Relaxed structures: Fm-3m Co(110) on I-42d CdSnAs2(110)

6 cells of Co(110) on 1 of CdSnAs2(110), with [1-10] along [1-11]; the film is strained by +0.9% and −1.2% in the plane and +0.1% along its normal. The learned potential PET-MAD placed the film on the substrate, for up to three pairs of terminations. DFT then relaxed up to 6 Å on each side of the interface, with the rest of the substrate held and the rest of the film rigid, and the same atoms of each slab alone.

The interface (As22Cd11Co60Sn11), relaxed in r2SCAN+rVV10:
104
Lattice="7.3937 0 0 -2.3263 7.0182 0 0 0 48" pbc="T T F"
As 2.459 6.305 6.642
As -0.15 2.714 6.912
Sn 6.97 0.182 7.502
Cd 2.219 3.846 7.498
Cd 1.462 6.981 9.031
As 3.746 2.615 9.233
Sn 6.2 3.55 9.161
As -1.072 6.177 9.193
As 0.027 2.658 11.331
As 2.559 6.132 11.333
Cd 7.38 0.013 11.379
Sn 2.511 3.5 11.36
Sn 3.697 0 13.51
As 3.737 2.616 13.491
Cd -1.163 3.509 13.51
As -1.1 6.157 13.53
Sn 0 0 15.674
As 0.04 2.616 15.694
Cd 2.534 3.509 15.674
As 2.597 6.157 15.655
Cd 3.697 0 17.839
Sn -1.163 3.509 17.839
As -1.123 6.125 17.819
As 3.76 2.648 17.858
Cd 0 0 20.003
As 0.063 2.648 19.983
Sn 2.534 3.509 20.003
As 2.574 6.125 20.022
As 3.737 2.616 22.147
Sn 3.697 0 22.167
Cd -1.163 3.509 22.167
As -1.1 6.157 22.186
Cd 2.447 3.534 24.221
Sn 0.002 0.012 24.298
As -0.001 2.615 24.348
As 2.607 6.152 24.296
As 3.688 2.69 26.358
As -1.058 6.125 26.377
Cd 3.767 0.049 26.464
Sn 6.167 3.494 26.485
Cd 5.155 6.621 28.609
Sn 2.745 3.107 28.751
As -0.178 3.143 28.946
As 2.353 6.69 28.971
Co 6.071 1.38 30.222
Co 1.195 4.865 30.193
Co 3.607 1.318 30.341
Co 1.164 1.47 30.252
Co -1.27 4.811 30.329
Co 3.679 4.972 30.266
Co 4.855 3.119 31.432
Co -0.007 6.628 31.405
Co 4.99 6.671 31.421
Co -0.054 3.122 31.531
Co 2.445 3.168 31.498
Co 2.478 6.634 31.511
Co 1.17 1.38 32.697
Co 3.615 1.374 32.739
Co 6.082 1.37 32.693
Co -1.248 4.894 32.72
Co 1.217 4.896 32.686
Co 3.707 4.903 32.707
Co -0.037 3.134 33.938
Co 4.891 3.131 33.922
Co 2.426 3.15 33.933
Co 0.029 6.641 33.918
Co 2.497 6.64 33.945
Co 4.961 6.657 33.921
Co 1.162 1.381 35.167
Co 3.626 1.381 35.181
Co 6.092 1.383 35.169
Co -1.233 4.893 35.175
Co 1.229 4.893 35.168
Co 3.697 4.894 35.171
Co -0.035 3.137 36.412
Co 2.429 3.137 36.412
Co 4.894 3.137 36.412
Co 0.034 6.646 36.412
Co 2.498 6.646 36.412
Co 4.963 6.646 36.412
Co 1.162 1.383 37.652
Co 3.627 1.383 37.652
Co 6.091 1.383 37.652
Co -1.233 4.892 37.652
Co 1.231 4.892 37.652
Co 3.696 4.892 37.652
Co -0.035 3.137 38.892
Co 2.429 3.137 38.892
Co 4.894 3.137 38.892
Co 0.034 6.646 38.892
Co 2.498 6.646 38.892
Co 4.963 6.646 38.892
Co 1.162 1.383 40.133
Co 3.627 1.383 40.133
Co 6.091 1.383 40.133
Co -1.233 4.892 40.133
Co 1.231 4.892 40.133
Co 3.696 4.892 40.133
Co -0.035 3.137 41.373
Co 2.429 3.137 41.373
Co 4.894 3.137 41.373
Co 0.034 6.646 41.373
Co 2.498 6.646 41.373
Co 4.963 6.646 41.373

The strained slab of Fm-3m Co(110) alone (Co60), relaxed in r2SCAN+rVV10:
60
Lattice="7.3937 0 0 -2.3263 7.0182 0 0 0 25.6" pbc="T T F"
Co 1.162 1.383 7.396
Co 3.627 1.383 7.396
Co 6.091 1.383 7.396
Co -1.233 4.892 7.396
Co 1.231 4.892 7.396
Co 3.696 4.892 7.396
Co -0.035 3.138 8.45
Co 2.43 3.138 8.45
Co 4.894 3.138 8.45
Co 0.034 6.647 8.45
Co 2.499 6.647 8.45
Co 4.963 6.647 8.45
Co 1.163 1.383 9.717
Co 3.627 1.383 9.717
Co 6.092 1.383 9.717
Co -1.233 4.892 9.717
Co 1.232 4.892 9.717
Co 3.697 4.892 9.717
Co -0.035 3.138 10.938
Co 2.43 3.138 10.938
Co 4.894 3.138 10.938
Co 0.034 6.647 10.938
Co 2.499 6.647 10.938
Co 4.963 6.647 10.938
Co 1.163 1.383 12.185
Co 3.627 1.383 12.185
Co 6.092 1.383 12.185
Co -1.233 4.892 12.185
Co 1.232 4.892 12.185
Co 3.696 4.892 12.185
Co -0.035 3.138 13.42
Co 2.43 3.138 13.42
Co 4.894 3.138 13.42
Co 0.034 6.647 13.42
Co 2.499 6.647 13.42
Co 4.963 6.647 13.42
Co 1.163 1.383 14.66
Co 3.627 1.383 14.66
Co 6.092 1.383 14.66
Co -1.233 4.892 14.66
Co 1.232 4.892 14.66
Co 3.696 4.892 14.66
Co -0.035 3.138 15.9
Co 2.43 3.138 15.9
Co 4.894 3.138 15.9
Co 0.034 6.647 15.9
Co 2.499 6.647 15.9
Co 4.963 6.647 15.9
Co 1.163 1.383 17.14
Co 3.627 1.383 17.14
Co 6.092 1.383 17.14
Co -1.233 4.892 17.14
Co 1.232 4.892 17.14
Co 3.696 4.892 17.14
Co -0.035 3.138 18.381
Co 2.43 3.138 18.381
Co 4.894 3.138 18.381
Co 0.034 6.647 18.381
Co 2.499 6.647 18.381
Co 4.963 6.647 18.381
